Relaxed structures: In0.8125Ga0.1875As0.0625P0.9375/In0.6875Ga0.3125As0.5P0.5 on InP(001)

Each layer is strained to the substrate's lattice, and an alloy is one quasirandom cell.

A superlattice of the two layers (As16Ga10In38P32), relaxed in r2SCAN:
96
Lattice="8.3226 0 0 0 8.3226 0 0 0 34.6236" pbc="T T T"
In 4.163 4.219 0.797
In 8.309 4.232 0.784
In 8.319 8.242 0.782
In 4.154 8.26 0.837
P 6.238 4.167 2.232
P 2.074 4.298 2.251
P 2.052 8.181 2.297
P 6.259 8.312 2.261
In 2.089 2.098 3.583
In 6.235 2.095 3.682
Ga 2.062 6.215 3.67
In 6.26 6.223 3.694
P 4.051 6.241 4.981
P 4.126 2.079 5.081
P 0.106 6.145 5.069
As 0.041 2.186 5.187
In 4.12 4.197 6.481
Ga 0.05 4.252 6.522
In 0.043 8.248 6.516
In 4.11 8.286 6.482
P 6.341 4.189 7.789
P 1.99 4.274 7.919
P 6.231 8.316 7.878
P 2.084 8.22 8.008
In 2.059 2.106 9.299
In 6.268 2.112 9.289
Ga 2.063 6.228 9.299
In 6.257 6.228 9.299
P 4.053 6.22 10.609
P 4.153 2.101 10.725
P 0.106 6.245 10.66
P 0.011 2.083 10.777
In 4.111 4.206 12.146
In 4.117 8.278 12.111
In 0.05 4.201 12.17
In 0.045 8.287 12.176
P 6.233 4.191 13.527
P 6.222 8.297 13.537
P 2.09 4.26 13.689
P 2.103 8.225 13.68
In 6.194 2.092 14.946
In 2.126 2.081 15.045
Ga 2.087 6.241 15.021
In 6.241 6.234 15.012
P 0.102 6.234 16.363
P 4.065 6.223 16.361
P 4.198 2.103 16.502
As 8.285 2.093 16.488
In 4.175 8.273 17.848
In 4.143 4.215 17.931
In 8.313 8.245 17.911
In 0.025 4.247 17.95
P 2.086 4.181 19.409
As 2.107 8.317 19.392
As 6.243 4.286 19.517
As 6.219 8.196 19.473
In 2.103 2.121 20.868
In 6.218 2.059 20.929
In 2.074 6.217 20.907
Ga 6.258 6.264 20.976
P 8.249 6.322 22.286
As 0.031 1.984 22.416
As 4.235 6.226 22.398
As 4.127 2.096 22.506
Ga 0.054 8.22 23.708
In 0.002 4.237 23.752
Ga 4.156 4.2 23.824
Ga 4.105 8.282 23.767
As 6.257 8.303 25.006
P 6.155 4.176 25.087
P 2.164 4.277 25.143
P 2.067 8.189 25.066
In 2.064 2.056 26.457
In 6.27 2.103 26.511
Ga 2.097 6.247 26.491
In 6.223 6.217 26.559
P 0.119 6.222 27.844
P 4.038 6.245 27.886
P 0.014 2.097 27.958
As 4.158 2.075 28.016
In 0.008 8.285 29.335
In 0.054 4.196 29.396
In 4.16 8.23 29.446
In 4.109 4.25 29.458
P 2.061 4.181 30.932
As 2.048 8.312 30.926
As 6.263 4.278 30.958
As 6.28 8.2 30.965
In 2.08 2.123 32.392
In 6.241 2.078 32.406
In 2.017 6.21 32.438
Ga 6.307 6.238 32.436
As 4.26 6.249 33.803
P 8.217 6.233 33.846
As 0.012 2.08 33.952
As 4.145 2.071 33.96
